Relaxed structures from a DFT study of one Nb atom on free-standing monolayer h-BN with a divacancy

They can include metastable forms and reference structures, such as a clean host or a free molecule. Learned potentials proposed many of the starting structures, and made any amorphous part.

A slab (B35N35Nb, net moment 3 μB), relaxed in r2SCAN+rVV10:
71
Lattice="14.9964 0 0 -7.4982 12.9873 0 0 0 14" pbc="T T F"
N 1.872 6.144 6.24
N 4.377 6.13 6.212
B 3.124 6.854 6.219
N 3.113 8.293 6.245
N 3.138 3.984 6.285
N 5.637 3.965 6.302
B 1.885 4.707 6.294
B 4.388 4.692 6.254
B 6.889 4.68 6.331
N 6.882 6.122 6.306
B 5.628 6.84 6.258
B 0.618 6.862 6.303
N 0.611 8.304 6.317
N 5.616 8.276 6.293
B 1.864 9.019 6.306
B 4.364 9 6.302
N 4.387 1.812 6.428
N 6.887 1.801 6.428
B 5.64 2.525 6.378
B 3.152 2.55 6.405
N 0.639 4 6.404
N 8.138 3.958 6.411
B -0.622 4.703 6.443
N -0.63 6.145 6.374
N 9.381 6.121 6.432
B 8.131 6.839 6.384
B -1.881 6.864 6.425
N -1.891 8.309 6.438
N 8.122 8.281 6.437
B -0.639 9.026 6.397
B 6.864 8.981 6.415
N 4.352 10.433 6.415
N -0.644 10.468 6.437
N 1.861 10.459 6.379
B 0.612 11.183 6.427
B 4.361 0.372 6.532
B 6.871 0.36 6.462
B 9.38 0.351 6.518
N 9.393 1.794 6.532
B 8.143 2.516 6.453
N 10.64 3.954 6.532
B 9.39 4.676 6.454
B 11.884 4.687 6.515
N -3.124 6.134 6.465
B 10.621 6.855 6.464
N -4.387 8.303 6.502
B -3.142 9.031 6.507
B 9.356 9.023 6.539
B -1.895 11.191 6.505
B 3.113 11.172 6.451
N -1.887 12.633 6.499
N 0.623 12.624 6.466
N 1.911 1.85 6.567
B 10.653 2.506 6.594
B 0.655 2.578 6.601
N -1.861 3.971 6.556
N 6.851 10.406 6.579
N -3.154 10.478 6.565
B 5.592 11.129 6.614
N 3.127 12.612 6.563
B 11.889 0.325 6.74
N 11.907 1.782 6.73
B 13.161 2.526 6.733
N -5.663 10.47 6.694
B -4.408 11.202 6.672
N -4.402 12.655 6.687
B 1.866 0.428 6.824
B 8.06 11.156 6.835
N -0.559 1.879 6.882
N 5.59 12.53 6.896
Nb 14.793 0.12 7.788

A slab (B35N35Nb, net moment 3 μB), relaxed in r2SCAN+rVV10:
71
Lattice="14.9964 0 0 -7.4982 12.9873 0 0 0 14" pbc="T T F"
Nb 14.793 0.124 6.22
N -0.561 1.879 7.13
N 5.589 12.532 7.111
B 1.865 0.428 7.182
B 8.059 11.158 7.172
B 11.889 0.326 7.267
N 11.906 1.784 7.279
B 13.159 2.527 7.278
N -5.664 10.471 7.31
B -4.409 11.203 7.332
N -4.402 12.655 7.316
N 1.91 1.85 7.435
B 10.652 2.508 7.413
B 0.654 2.579 7.404
N 6.85 10.407 7.428
N -3.155 10.479 7.438
B 5.591 11.13 7.391
N 3.126 12.613 7.442
B 4.36 0.373 7.468
B 6.87 0.361 7.538
B 9.379 0.352 7.485
N 9.392 1.795 7.471
B 8.142 2.517 7.547
N -1.863 3.972 7.453
N 10.639 3.955 7.475
B 9.388 4.677 7.549
B 11.883 4.688 7.493
N -3.125 6.135 7.541
B 10.62 6.856 7.541
N -4.388 8.304 7.502
B -3.143 9.032 7.497
B 9.354 9.024 7.465
B -1.896 11.192 7.497
N -1.888 12.634 7.502
N 0.622 12.625 7.535
N 4.386 1.813 7.568
N 6.886 1.802 7.569
B 5.639 2.526 7.617
B 3.151 2.551 7.592
N 0.638 4.001 7.599
N 8.137 3.96 7.588
B -0.623 4.704 7.562
N -0.632 6.146 7.629
N 9.38 6.122 7.571
B 8.13 6.841 7.617
B -1.883 6.865 7.579
N -1.892 8.31 7.566
N 8.121 8.282 7.566
B -0.641 9.027 7.603
B 6.864 8.983 7.588
N 4.351 10.434 7.588
N -0.645 10.469 7.563
N 1.859 10.46 7.621
B 0.611 11.184 7.574
B 3.112 11.173 7.551
N 3.137 3.985 7.709
N 5.636 3.966 7.691
B 1.885 4.708 7.703
B 4.387 4.694 7.738
B 6.887 4.681 7.664
N 6.881 6.123 7.69
B 5.627 6.841 7.737
B 0.617 6.863 7.696
N 0.61 8.305 7.681
N 5.615 8.277 7.705
B 1.863 9.02 7.692
B 4.363 9 7.696
N 1.872 6.145 7.754
N 4.376 6.131 7.78
B 3.123 6.855 7.774
N 3.112 8.293 7.751
